Relaxed point defects in Sc2Si2O7 (P41212)

Each is one defect in a periodic cell, named by the atoms that it adds and removes. Nearby atoms may have rearranged, and its site needn't be the most stable one. Unless it was free, the lattice is the bulk crystal's, which may come from another functional.

Sc in place of one O atom (O55Sc17Si16, charge +2, atomic moments summing to 0.7 μB), loosely relaxed in r2SCAN:
88
Lattice="6.365 6.365 0 -6.365 6.365 0 0 0 11.6231" pbc="T T T"
Sc 1.039 1.039 -0.001
O 1.968 8.332 -0.001
O 2.002 5.426 0.519
O -4.398 5.57 0.566
O -0.424 4.203 0.846
O -0.285 10.5 0.827
Sc 3.952 5.477 1.319
Si 0.64 5.361 1.386
Sc -2.327 5.488 1.364
O -0.431 6.569 1.397
O 5.968 6.556 1.404
Si -3.653 8.623 1.378
O -2.803 3.454 1.474
Si 2.509 8.586 1.514
O -2.619 9.84 1.473
Si 0.632 11.637 1.503
Sc -0.769 8.583 1.602
Sc -0.972 2.355 1.671
O 1.18 2.218 2.018
O 3.582 7.441 2.043
O -2.692 7.457 2.106
O 1.172 8.618 2.407
O 1.168 5.119 2.907
O 1.204 11.469 2.985
O -2.312 5.212 3.432
O 4.076 5.212 3.418
O -1.011 2.873 3.705
O -1.028 9.193 3.761
O -3.448 9.109 4.236
Si -2.232 3.844 4.299
Sc -2.257 7.188 4.262
Sc 4.081 7.153 4.257
O 2.968 9.089 4.319
Si -2.235 10.193 4.274
O -0.213 0.479 4.358
Si 0.951 5.713 4.417
O -0.235 6.814 4.384
Sc 0.929 2.387 4.452
Si -5.404 5.733 4.481
Sc 0.915 8.734 4.495
O -4.216 6.743 5.023
O 2.138 6.728 4.961
O 0.903 4.342 5.283
O 0.878 10.725 5.331
O 4.329 4.33 5.811
O -1.984 4.383 5.811
O 4.359 7.243 6.291
O -2.023 7.267 6.34
O 0.378 2.149 6.598
O 0.362 8.503 6.661
Si -0.632 0.962 7.14
Sc 2.369 7.281 7.126
O 0.449 6.13 7.238
Sc -3.98 7.293 7.166
Si -0.652 7.317 7.206
Si -2.521 4.134 7.323
Si 3.829 4.13 7.348
O -5.886 6.152 7.264
O 2.724 9.335 7.303
O 2.745 2.916 7.388
Sc 0.825 4.108 7.36
Sc 0.789 10.446 7.365
O 2.829 5.337 7.86
O -3.49 5.356 7.918
O -1.153 4.053 8.189
O -1.153 10.44 8.203
O 5.106 7.57 8.638
O -1.245 7.534 8.715
O 2.253 7.537 9.214
O 1.093 3.675 9.517
O -4.149 7.546 9.608
O 1.076 9.948 9.579
Sc -4.011 5.394 9.952
Sc 2.218 5.597 10.02
O -2.91 3.563 10.149
Si 5.273 6.997 10.119
Si 2.222 8.874 10.108
Si 2.258 2.713 10.246
O 3.475 3.746 10.15
O 0.204 5.934 10.226
Si -1.003 7.005 10.236
O 0.19 12.333 10.218
Sc -0.877 4.037 10.257
Sc -0.888 10.316 10.302
O -2.162 5.941 10.776
O 4.135 6.081 10.794
O -0.795 1.967 11.056
O -0.939 8.367 11.104

Sc in place of one O atom (O55Sc17Si16, charge +4, atomic moments summing to 0.8 μB), loosely relaxed in r2SCAN:
88
Lattice="6.365 6.365 0 -6.365 6.365 0 0 0 11.6231" pbc="T T T"
Sc 1.194 1.197 0.002
O 1.954 8.317 -0.001
O 2.01 5.465 0.535
O -4.383 5.642 0.585
O -0.399 4.202 0.822
O -0.306 10.543 0.827
Sc 3.978 5.487 1.296
Si 0.641 5.361 1.391
Sc -2.337 5.456 1.352
O -0.448 6.557 1.433
O 6 6.613 1.37
O -2.668 9.797 1.439
O -2.805 3.444 1.46
Sc -0.757 8.575 1.535
Si 2.504 8.579 1.511
Si 0.635 11.688 1.481
Sc -0.943 2.317 1.602
O 1.222 2.232 1.966
O 3.571 7.424 2.048
O -2.726 7.419 2.206
Si -3.589 8.8 2.261
O 1.157 8.628 2.404
O 1.196 5.083 2.905
O 1.195 11.487 2.968
O -2.288 5.153 3.423
O 4.173 5.215 3.42
O -1.03 2.826 3.73
O -1.075 9.106 3.784
O 2.826 2.865 3.887
Sc 4.082 7.173 4.24
Si -2.19 10.2 4.237
Si -2.244 3.804 4.306
Sc -2.142 7.011 4.271
O 2.946 9.073 4.338
O -0.212 0.487 4.382
Si 1.015 5.679 4.414
O -0.179 6.764 4.414
Sc 0.783 2.364 4.547
Si -5.408 5.73 4.458
Sc 0.912 8.733 4.488
O 2.184 6.688 4.971
O -4.207 6.77 4.984
O 0.945 4.313 5.301
O 0.845 10.735 5.321
O 4.123 4.121 5.812
O -1.983 4.385 5.811
O 4.369 7.21 6.301
O -2.053 7.308 6.322
O 0.403 2.159 6.635
O 0.321 8.551 6.649
Sc -4.003 7.149 7.073
Sc 2.368 7.277 7.134
Si -0.635 0.958 7.163
O -5.879 6.154 7.238
O 0.4 6.186 7.208
Si -0.686 7.38 7.208
Si -2.562 4.122 7.316
O 2.707 9.312 7.282
Sc 0.649 4.222 7.352
Si 3.835 4.173 7.386
Sc 0.808 10.448 7.383
O -3.498 9.188 7.738
O 2.741 5.289 7.836
O -3.539 5.337 7.893
O -1.213 4.077 8.198
O -1.15 10.537 8.203
O -1.282 7.561 8.717
O 5.123 7.561 8.654
O 2.265 7.523 9.218
Si 2.435 2.776 9.363
O 1.054 3.638 9.418
O 1.059 9.936 9.575
O -4.132 7.589 9.665
Sc -4.048 5.423 10.021
Sc 2.21 5.609 10.087
Si 5.324 7 10.14
Si 2.215 8.869 10.111
O -2.921 3.562 10.162
O 3.432 3.699 10.183
O 0.192 5.917 10.189
Si -1.003 7.006 10.23
Sc -0.909 4.026 10.269
Sc -0.878 10.342 10.326
O 0.247 12.364 10.251
O -2.161 5.963 10.799
O 4.179 6.058 10.794
O -0.724 1.982 11.037
O -0.902 8.374 11.087

Sc in place of one Si atom (O56Sc17Si15, charge -1), relaxed in r2SCAN:
88
Lattice="6.365 6.365 0 -6.365 6.365 0 0 0 11.6231" pbc="T T T"
O 2.001 8.396 0.007
O -4.384 5.465 0.5
O 1.991 5.485 0.549
O -0.403 10.583 0.799
O -0.393 4.232 0.855
Sc 3.974 5.444 1.307
Si 0.601 11.769 1.337
Sc -2.413 5.446 1.352
Si 0.61 5.427 1.398
O 5.89 6.606 1.372
O -2.753 3.419 1.52
O -0.497 6.611 1.474
Si -3.855 8.601 1.506
Si 2.522 8.59 1.53
O -2.747 9.779 1.484
Sc -0.844 2.27 1.554
Sc -0.836 8.643 1.562
O -2.878 7.395 2.045
O 3.538 7.403 2.062
O 1.123 2.308 2.341
O 1.15 8.63 2.383
O 1.107 5.208 2.933
O 1.128 11.504 2.85
O -2.32 5.203 3.447
O 4.085 5.18 3.402
O -1.049 2.839 3.736
O -1.057 9.14 3.744
Sc -2.349 7.195 4.216
Sc 4.069 7.172 4.215
O -3.472 9.143 4.231
O -0.3 0.442 4.306
Si -2.223 3.84 4.313
Si -2.238 10.179 4.275
Sc 0.896 2.345 4.433
Si -5.472 5.72 4.352
O 2.951 9.111 4.352
Si 0.948 5.692 4.477
Sc 0.929 8.747 4.5
O -0.281 6.749 4.667
O -4.323 6.766 4.846
O 2.174 6.68 4.933
O 0.871 10.736 5.24
O 0.862 4.299 5.29
O -1.976 4.409 5.831
O -2.003 10.696 5.8
O -2.352 7.434 6.162
O 4.394 7.279 6.278
O 0.708 8.519 6.543
O 0.388 2.083 6.624
Sc -0.631 7.157 7.024
Sc -4.047 7.325 7.144
Si -0.636 0.915 7.185
O -5.948 6.065 7.225
Sc 2.496 7.268 7.189
Sc 0.911 10.401 7.343
O 2.705 3.049 7.385
Sc 0.83 4.017 7.386
Si 3.922 4.129 7.362
Si -2.5 4.188 7.366
O 0.89 5.967 7.403
O 2.86 9.318 7.41
O -3.54 5.363 7.868
O 3.267 5.45 8.039
O -1.047 10.182 8.132
O -1.124 4.183 8.21
O -1.161 1.22 8.701
O -1.387 7.424 8.797
O -4.164 7.55 9.245
O 2.31 7.561 9.279
O 1.054 3.601 9.577
O 1.087 9.954 9.571
Sc -4.112 5.576 10.047
Sc 2.257 5.582 10.005
Si 2.228 2.561 10.095
O 3.442 3.629 10.144
Si 2.26 8.936 10.116
O -2.912 3.663 10.154
Si 5.387 7.019 10.225
Sc -0.899 10.323 10.238
O 0.195 12.265 10.195
Sc -0.896 4.036 10.314
O 0.211 5.931 10.307
Si -1.012 6.999 10.277
O 4.185 6.048 10.801
O -2.182 5.998 10.891
O -0.881 2.032 11.082
O -0.868 8.384 11.123
O 1.984 2.014 11.609

Si in place of one O atom (O55Sc16Si17, charge +2), loosely relaxed in r2SCAN:
88
Lattice="6.365 6.365 0 -6.365 6.365 0 0 0 11.6231" pbc="T T T"
O 1.977 1.988 0.004
O -4.408 5.437 0.548
O 1.983 5.475 0.538
O -0.417 10.584 0.839
O -0.384 4.197 0.875
Sc 3.962 5.446 1.326
Sc -2.457 5.421 1.373
Si 0.602 5.423 1.381
O -0.499 6.618 1.358
O 5.878 6.589 1.446
Si 0.591 11.756 1.406
O -2.746 3.402 1.502
Si -3.866 8.608 1.517
Si 2.532 8.57 1.505
O -2.761 9.786 1.51
Sc -0.832 2.244 1.615
Sc -0.841 8.666 1.58
O -2.879 7.399 2.059
O 3.53 7.395 2.091
O 1.133 2.299 2.385
O 1.158 8.63 2.369
O 1.08 5.261 2.939
O 1.132 11.487 2.929
O 4.077 5.198 3.428
O -2.301 5.228 3.458
O -1.045 9.13 3.727
O -1.013 2.862 3.761
Sc -2.429 7.226 4.12
Sc 4.104 7.17 4.226
Si -2.189 3.862 4.318
O -3.464 9.151 4.262
Si -2.217 10.179 4.263
O -0.253 0.475 4.384
Si -5.442 5.739 4.423
Sc 1.002 8.901 4.41
O 2.988 9.13 4.36
Sc 0.9 2.379 4.468
Si 1.023 5.702 4.477
O -0.275 6.738 4.712
O -4.262 6.761 4.946
O 2.172 6.733 5.005
O 0.911 10.75 5.316
O 0.943 4.379 5.382
O -1.937 4.418 5.835
O -1.911 10.672 5.783
O -2.146 7.552 6.135
Si -0.595 7.197 6.331
O 4.418 7.28 6.323
O 0.536 8.406 6.5
O 0.43 2.122 6.689
Si -0.6 0.948 7.222
Sc -3.989 7.291 7.16
Sc 2.556 7.342 7.178
Si 3.947 4.108 7.306
Si -2.503 4.249 7.341
O -5.909 6.098 7.259
O 2.843 2.921 7.369
Sc 1.113 3.957 7.423
O 2.871 9.346 7.379
Sc 0.85 10.436 7.397
O 2.951 5.326 7.8
O -3.549 5.379 7.866
O -1.08 4.477 8.221
Si -0.188 6.029 8.221
O -1.078 10.34 8.187
O -1.174 1.248 8.726
O -1.161 7.225 8.853
O 2.271 7.524 9.231
O -4.055 7.516 9.257
O 1.008 3.496 9.572
O 1.061 9.932 9.569
Sc 2.236 5.525 10.018
Si 2.23 2.522 10.118
O -2.903 3.61 10.067
O 3.399 3.644 10.111
Sc -4.138 5.557 10.091
Si 2.24 8.905 10.092
Si 5.381 7.001 10.24
O 0.209 12.278 10.204
O 0.146 5.852 10.344
Sc -0.925 10.379 10.285
Sc -0.919 3.898 10.427
Si -1.054 6.973 10.484
O 4.187 5.989 10.75
O -2.243 5.971 10.952
O -0.917 1.977 11.146
O -0.968 8.427 11.134
O 2.005 8.36 11.605

Si in place of one O atom (O55Sc16Si17, charge +4), loosely relaxed in r2SCAN:
88
Lattice="6.365 6.365 0 -6.365 6.365 0 0 0 11.6231" pbc="T T T"
O -4.596 6.1 0.442
O 1.983 5.468 0.504
O -0.179 10.568 0.739
O -0.398 4.166 0.823
O -2.866 3.498 1.403
Si 0.626 5.363 1.377
Sc -2.314 5.497 1.38
Sc 3.895 5.51 1.381
O -0.47 6.555 1.407
Si 0.534 11.844 1.44
Sc -0.802 8.629 1.537
Si 2.462 8.613 1.506
O -2.67 9.836 1.488
O 5.732 6.566 1.576
Sc -0.964 2.281 1.694
Si -3.758 8.718 1.975
O -2.739 7.409 2.148
O 3.498 7.485 2.116
O 1.006 2.214 2.379
O 1.11 8.675 2.377
O 1.213 5.136 2.881
O -5.098 5.242 2.854
O -2.279 5.175 3.424
O 4.087 5.234 3.485
O -1.075 9.137 3.743
O -1.107 2.819 3.763
O -3.537 9.139 3.813
Sc -2.172 7.102 4.206
Si -2.279 10.153 4.181
Si -2.284 3.836 4.329
Sc 4.088 7.191 4.292
O -0.232 0.483 4.414
Si -5.418 5.746 4.385
Si 1.005 5.709 4.398
O -0.192 6.794 4.378
O 2.898 9.114 4.376
Sc 0.809 2.395 4.455
Sc 0.879 8.743 4.46
O -4.199 6.746 4.938
O 2.173 6.707 4.991
O 0.92 4.338 5.271
O 0.825 10.752 5.251
O -2.002 4.424 5.826
O -2.309 10.369 5.786
O -2.052 7.319 6.291
O 4.383 7.267 6.416
O 0.322 8.557 6.633
O 0.467 2.176 6.656
Sc -4.025 7.149 6.942
Sc 2.355 7.286 7.105
Si -0.59 1.023 7.233
O -5.881 6.169 7.227
O 0.397 6.201 7.201
Si -0.696 7.389 7.187
Si -2.561 4.152 7.329
Sc 0.66 4.242 7.32
O 2.701 9.349 7.299
Sc 0.791 10.464 7.33
Si 3.825 4.1 7.359
O 2.728 5.227 7.79
O -3.467 9.088 7.828
O -3.533 5.38 7.936
O -1.206 4.118 8.207
O -1.147 10.472 8.153
O -1.285 7.549 8.71
O -1.01 1.341 8.799
O 2.367 7.478 9.18
Si 2.464 2.823 9.424
O 1.081 3.66 9.414
O 1.138 9.834 9.546
Sc -4.035 5.291 9.986
O -4.134 7.66 9.986
O 0.285 12.096 9.993
Sc 2.293 5.644 10.099
Si 2.29 8.793 10.102
O -2.842 3.489 10.201
O 3.476 3.779 10.185
O 0.217 5.924 10.174
Si 5.58 6.917 10.192
Si -1.004 6.988 10.22
Sc -0.821 4.066 10.257
Sc -0.815 10.283 10.28
O -2.158 5.91 10.767
O 4.279 6.212 10.853
O -0.926 8.347 11.087
O -0.05 1.709 11.209
Si -4.739 7.783 11.605
O 1.981 8.254 11.605

Si in place of one O atom (O55Sc16Si17, charge +6), loosely relaxed in r2SCAN:
88
Lattice="6.365 6.365 0 -6.365 6.365 0 0 0 11.6231" pbc="T T T"
Si -5.366 7.362 0
O 2.022 5.468 0.544
O -4.414 5.92 0.538
O -0.201 10.566 0.793
O -0.421 4.236 0.858
O 1.395 2.137 1.247
O -0.236 0.331 1.267
Sc -2.28 5.521 1.346
Sc 3.937 5.49 1.298
O -2.827 3.478 1.413
Si 0.653 5.389 1.401
O -0.421 6.592 1.41
O -2.561 9.816 1.365
Sc -0.714 8.603 1.539
Si 2.499 8.587 1.506
Si 0.683 11.711 1.48
Sc -1.009 2.405 1.611
O 3.62 7.463 2.025
Si -3.557 8.764 2.009
O -2.68 7.414 2.15
O 1.175 8.646 2.422
O -5.1 5.146 2.94
O 1.192 5.096 2.908
O -2.271 5.161 3.402
O 4.115 5.193 3.448
O 2.65 2.862 3.63
O -0.978 2.874 3.671
O -1.165 9.078 3.787
Sc -2.121 7.023 4.245
Si -2.341 10.133 4.198
O -0.203 0.514 4.296
Si -2.222 3.82 4.301
Sc 4.074 7.157 4.262
O 2.982 9.073 4.335
Si 1.016 5.691 4.422
Si -5.406 5.754 4.428
O -0.166 6.788 4.401
Sc 0.902 8.749 4.496
Sc 0.779 2.39 4.632
O 2.189 6.696 4.986
O -4.209 6.796 4.958
O 0.934 4.329 5.314
O 0.812 10.771 5.302
O -1.966 4.398 5.81
O -2.502 10.226 5.811
O 4.405 7.174 6.319
O -2.036 7.296 6.306
O 0.328 8.556 6.632
O 0.428 2.157 6.66
Sc -3.974 7.144 6.988
Sc 2.385 7.265 7.124
Si -0.612 0.959 7.192
O 0.425 6.199 7.219
Si -0.674 7.381 7.198
Si -2.545 4.142 7.318
O -5.851 6.163 7.322
O 2.708 9.345 7.285
Si 3.768 4.023 7.424
Sc 0.659 4.243 7.375
Sc 0.794 10.439 7.359
O 2.713 5.199 7.832
O -3.493 5.385 7.948
O -3.503 9.013 7.992
O -1.204 4.094 8.217
O -1.171 10.48 8.173
O -1.217 1.266 8.681
O -1.269 7.556 8.712
O 2.283 7.538 9.198
O 1.049 3.684 9.47
Si 2.398 2.806 9.612
O 1.099 9.983 9.596
Sc -3.96 5.355 10.009
Sc 2.239 5.651 10.081
Si 5.348 7.046 10.14
Si 2.223 8.862 10.115
O -2.887 3.538 10.207
O 0.228 5.943 10.21
Si -0.976 7.017 10.219
O 3.45 3.804 10.255
Sc -0.845 4.084 10.272
O -6.031 6.126 10.349
Sc -0.875 10.301 10.322
O -4.228 7.759 10.377
O -2.129 5.942 10.761
O 4.205 6.16 10.827
O -0.444 1.95 11.083
O -0.898 8.386 11.075
O 1.942 8.305 11.622

Si in place of one O atom (O55Sc16Si17, charge -2), loosely relaxed in r2SCAN:
88
Lattice="6.365 6.365 0 -6.365 6.365 0 0 0 11.6231" pbc="T T T"
O 2.023 5.444 0.485
O -4.356 5.102 0.558
O -0.38 4.244 0.813
O -0.427 10.57 0.83
Si 0.651 5.417 1.337
Sc -2.375 5.402 1.361
Sc 3.97 5.416 1.361
O -0.428 6.614 1.377
Si 0.63 11.715 1.39
Sc -0.621 2.224 1.501
Si 2.574 8.596 1.523
O -2.644 3.367 1.558
O 5.827 6.497 1.558
Sc -0.804 8.632 1.595
O -2.701 9.756 1.585
Si -3.775 8.534 1.676
O 3.452 7.337 2.105
O -2.69 7.39 2.263
O 1.182 8.711 2.371
O 1.254 2.386 2.623
O -5.154 5.19 2.916
O 1.208 5.233 2.86
O -2.225 5.173 3.444
O 4.043 5.192 3.46
O -1.015 2.769 3.792
O -0.981 9.23 3.769
Sc 4.128 7.186 4.204
Si -2.188 3.799 4.294
Sc -2.22 7.159 4.286
O 2.964 9.098 4.325
Si -2.191 10.197 4.321
O -0.22 0.429 4.446
Si -5.39 5.714 4.436
Si 0.992 5.753 4.381
O -0.198 6.848 4.378
O -3.342 9.073 4.439
Sc 0.951 8.757 4.465
Sc 0.936 2.372 4.554
O -4.188 6.712 4.957
O 2.169 6.748 4.965
O 0.893 4.388 5.239
O 0.935 10.71 5.298
O -1.993 4.374 5.809
O 4.433 4.434 5.81
O 4.346 7.3 6.324
O -1.977 7.257 6.381
O 0.349 2.177 6.663
O 0.383 8.533 6.654
Sc -3.992 7.301 7.065
Si -0.65 0.976 7.185
O 2.709 3.024 7.183
O -5.936 6.144 7.173
O 0.483 6.167 7.242
Sc 2.391 7.316 7.153
Si -0.613 7.357 7.239
Sc 0.794 4.145 7.335
Si -2.566 4.176 7.326
Si 3.833 4.175 7.3
O 2.734 9.329 7.295
Sc 0.821 10.492 7.418
O -3.595 5.349 7.828
O 2.866 5.385 7.851
O -1.192 4.138 8.175
O -1.172 10.408 8.161
O -1.169 1.212 8.706
O -1.132 7.573 8.76
O -3.979 7.619 8.997
O 2.347 7.547 9.249
O 1.025 3.673 9.356
O 0.973 9.816 9.516
Si 2.17 2.59 9.943
O 3.391 3.665 10.034
Sc 2.269 5.561 10.025
O -2.996 3.72 10.061
Sc -4.14 5.743 10.118
Si 2.232 8.938 10.097
O 0.135 12.189 10.064
O 0.25 5.935 10.24
Si 5.353 6.993 10.231
Sc -0.962 3.987 10.257
Si -0.948 7.015 10.283
Sc -0.949 10.334 10.259
O 4.207 5.935 10.789
O -2.121 5.984 10.807
O -1.266 2.006 11.065
O -0.922 8.386 11.135
Si 1.486 1.487 11.617
O 2.03 8.395 11.622

Si in place of one O atom (O55Sc16Si17, charge +3, atomic moments summing to 0.6 μB), loosely relaxed in r2SCAN:
88
Lattice="6.365 6.365 0 -6.365 6.365 0 0 0 11.6231" pbc="T T T"
O -4.348 8.36 0.003
O 2.013 5.428 0.495
O -4.408 5.452 0.547
O -0.381 4.194 0.856
O -0.418 6.659 0.938
O -0.406 10.602 0.86
Si 0.615 5.424 1.293
Sc 3.999 5.442 1.346
Sc -2.514 5.381 1.379
Si 0.605 11.765 1.427
O -2.757 3.377 1.483
O 5.893 6.595 1.481
Si 2.525 8.538 1.488
Si -3.825 8.599 1.519
O -2.74 9.794 1.535
Sc -0.809 2.242 1.62
Sc -0.828 8.712 1.586
O -2.805 7.398 2.059
O 3.529 7.377 2.082
O 1.17 2.297 2.384
O 1.154 8.597 2.367
O 0.961 5.418 2.882
O 1.175 11.483 2.939
O 4.06 5.193 3.438
O -2.24 5.236 3.454
O -0.993 2.855 3.754
O -1.026 9.132 3.756
Sc -2.412 7.224 4.172
Sc 4.118 7.172 4.211
Si -2.153 3.868 4.321
O -3.441 9.122 4.278
Si -2.214 10.176 4.278
O -0.238 0.466 4.382
Si -5.426 5.733 4.436
Sc 1.027 8.91 4.413
O 3.009 9.153 4.357
Sc 0.919 2.357 4.46
Si 1.015 5.731 4.456
O -0.286 6.723 4.811
O -4.244 6.75 4.966
O 2.163 6.77 4.969
O 0.973 4.385 5.328
O 0.908 10.745 5.329
O -1.902 4.422 5.847
O -1.945 10.692 5.794
O -2.124 7.523 6.231
O 4.414 7.261 6.315
Si -0.563 7.224 6.416
O 0.557 8.416 6.54
O 0.396 2.139 6.675
Sc 2.565 7.373 7.14
Si -0.609 0.949 7.218
Sc -4.001 7.295 7.186
Si 3.888 4.132 7.307
Si -2.519 4.255 7.335
O -5.906 6.115 7.254
O 2.787 2.94 7.355
Sc 1.04 3.96 7.385
O 2.875 9.348 7.367
Sc 0.824 10.457 7.41
O 2.839 5.335 7.786
O -3.564 5.375 7.872
O -1.127 10.405 8.182
O -1.113 4.503 8.251
Si -0.336 6.068 8.422
O -1.18 1.245 8.727
O -1.272 7.267 9.02
O 2.23 7.489 9.197
O -4.084 7.505 9.262
O 0.989 3.484 9.546
O 1.041 9.905 9.55
O -2.92 3.557 10.047
Sc 2.336 5.504 10.039
Si 2.221 2.52 10.105
O 3.386 3.654 10.078
Sc -4.115 5.545 10.084
O 0.186 5.839 10.133
Si 2.213 8.869 10.068
Si 5.416 6.99 10.233
O 0.231 12.261 10.194
Sc -0.929 10.37 10.269
Sc -0.953 3.845 10.424
Si -1.003 6.954 10.708
O 4.22 5.986 10.76
O -2.2 5.861 10.97
O -0.889 1.954 11.155
O -1.03 8.497 11.162
O 1.991 8.32 11.587

Si in place of one O atom (O55Sc16Si17, charge +1, atomic moments summing to 0.7 μB), loosely relaxed in r2SCAN:
88
Lattice="6.365 6.365 0 -6.365 6.365 0 0 0 11.6231" pbc="T T T"
O -4.383 8.337 0.007
O -4.402 5.426 0.536
O 2.02 5.459 0.575
O -0.415 10.59 0.846
O -0.399 4.194 0.891
Sc 3.971 5.442 1.324
Sc -2.451 5.419 1.372
Si 0.598 5.43 1.354
O -0.517 6.622 1.416
O 5.894 6.597 1.439
Si 0.6 11.761 1.396
O -2.75 3.406 1.513
Si -3.869 8.607 1.52
Si 2.536 8.57 1.505
O -2.751 9.773 1.515
Sc -0.835 2.248 1.612
Sc -0.84 8.671 1.594
O -2.901 7.387 2.063
O 3.543 7.399 2.081
O 1.131 2.313 2.383
O 1.161 8.627 2.367
O 1.064 5.258 2.92
O 1.15 11.496 2.915
O 4.085 5.193 3.43
O -2.301 5.225 3.456
O -1.038 9.131 3.739
O -1.02 2.852 3.76
Sc -2.435 7.222 4.111
Sc 4.105 7.181 4.226
Si -2.188 3.862 4.314
O -3.458 9.149 4.251
O 2.987 9.138 4.346
Si -2.214 10.179 4.273
O -0.253 0.468 4.364
Si -5.441 5.737 4.411
Sc 1.013 8.874 4.415
Sc 0.901 2.385 4.476
Si 1.015 5.695 4.455
O -0.294 6.72 4.706
O -4.265 6.758 4.939
O 2.159 6.758 4.921
O 0.941 4.353 5.327
O 0.91 10.747 5.298
O -1.944 4.417 5.83
O -1.923 10.677 5.795
O -2.169 7.569 6.116
Si -0.617 7.2 6.309
O 4.413 7.275 6.304
O 0.491 8.426 6.476
O 0.427 2.125 6.677
Si -0.611 0.957 7.208
O -5.925 6.098 7.247
Sc -4.012 7.307 7.152
Sc 2.505 7.288 7.167
Si 3.952 4.102 7.327
Si -2.522 4.241 7.336
O 2.845 2.924 7.375
Sc 1.129 4.02 7.42
O 2.826 9.359 7.353
Sc 0.852 10.43 7.381
O 2.988 5.323 7.857
O -3.552 5.392 7.855
Si -0.182 6.054 8.14
O -1.096 4.471 8.205
O -1.066 10.314 8.193
O -1.173 1.251 8.72
O -1.076 7.214 8.92
O 2.259 7.53 9.239
O -4.042 7.513 9.252
O 0.997 3.47 9.599
O 1.066 9.946 9.576
Sc 2.197 5.518 10.007
Si 2.231 2.513 10.121
O -2.898 3.616 10.061
O 3.404 3.628 10.123
Sc -4.127 5.558 10.08
Si 2.244 8.91 10.086
Si 5.376 7.004 10.233
O 0.215 12.291 10.203
Sc -0.928 10.381 10.289
Sc -0.901 3.916 10.416
Si -1.003 6.959 10.539
O 0.187 5.851 10.575
O 4.195 5.981 10.748
O -2.241 5.983 10.957
O -0.932 1.982 11.143
O -0.954 8.431 11.164
O 2.011 8.373 11.606

Si in place of one O atom (O55Sc16Si17, charge +5, atomic moments summing to 0.6 μB), loosely relaxed in r2SCAN:
88
Lattice="6.365 6.365 0 -6.365 6.365 0 0 0 11.6231" pbc="T T T"
Si -4.894 7.829 0.006
O 1.99 5.45 0.521
O -4.621 6.193 0.459
O -0.435 4.191 0.834
O -0.156 10.603 0.752
Sc 3.916 5.537 1.347
O -2.863 3.5 1.402
Si 0.631 5.353 1.386
Sc -2.288 5.514 1.364
O -0.44 6.567 1.428
O -2.602 9.836 1.433
Sc -0.736 8.633 1.52
Si 2.445 8.63 1.509
Si 0.54 11.883 1.456
Sc -1.035 2.302 1.627
O 5.734 6.607 1.611
O 1.242 2.131 1.692
O 3.487 7.491 2.092
Si -3.572 8.795 2.144
O -2.697 7.428 2.179
O 1.118 8.711 2.417
O 1.192 5.073 2.895
O -5.065 5.278 2.856
O -2.257 5.156 3.41
O 4.1 5.216 3.477
O -1.017 2.835 3.691
O 2.715 2.867 3.762
O -1.137 9.09 3.796
Si -2.284 10.165 4.221
Si -2.237 3.812 4.305
Sc -2.115 7.027 4.256
Sc 4.09 7.165 4.28
O 2.96 9.076 4.349
O -0.203 0.499 4.395
Si 1.026 5.682 4.407
Si -5.383 5.757 4.394
O -0.157 6.779 4.392
Sc 0.902 8.741 4.491
Sc 0.768 2.372 4.61
O 2.193 6.684 4.989
O -4.191 6.794 4.954
O 0.856 10.755 5.244
O 0.927 4.326 5.305
O -1.976 4.401 5.808
O -2.394 10.334 5.81
O -2.038 7.296 6.312
O 4.389 7.226 6.382
O 0.32 8.559 6.63
O 0.432 2.176 6.66
Sc -3.994 7.134 7.002
Sc 2.373 7.27 7.127
Si -0.606 0.987 7.228
O -5.867 6.164 7.225
O 0.413 6.207 7.225
Si -0.682 7.392 7.211
Si -2.554 4.133 7.314
O 2.711 9.328 7.272
Sc 0.801 10.456 7.343
Si 3.801 4.08 7.399
Sc 0.667 4.251 7.362
O 2.724 5.225 7.822
O -3.529 5.353 7.931
O -3.494 9.077 7.86
O -1.148 10.465 8.145
O -1.208 4.109 8.204
O -1.291 7.556 8.723
O -1.074 1.308 8.769
O 2.351 7.483 9.199
O 1.063 3.665 9.441
Si 2.432 2.794 9.476
O 1.127 9.85 9.53
Sc -4.059 5.329 9.994
O -4.225 7.616 9.953
O 0.249 12.1 10.007
Sc 2.27 5.631 10.1
Si 2.268 8.809 10.109
O -2.863 3.503 10.217
O 3.471 3.765 10.187
O 0.203 5.924 10.189
Si 5.525 6.907 10.166
Si -1.01 6.995 10.232
Sc -0.848 4.073 10.253
Sc -0.826 10.281 10.276
O -2.171 5.928 10.784
O 4.245 6.207 10.866
O -0.914 8.354 11.097
O -0.164 1.741 11.169
O 1.931 8.289 11.62
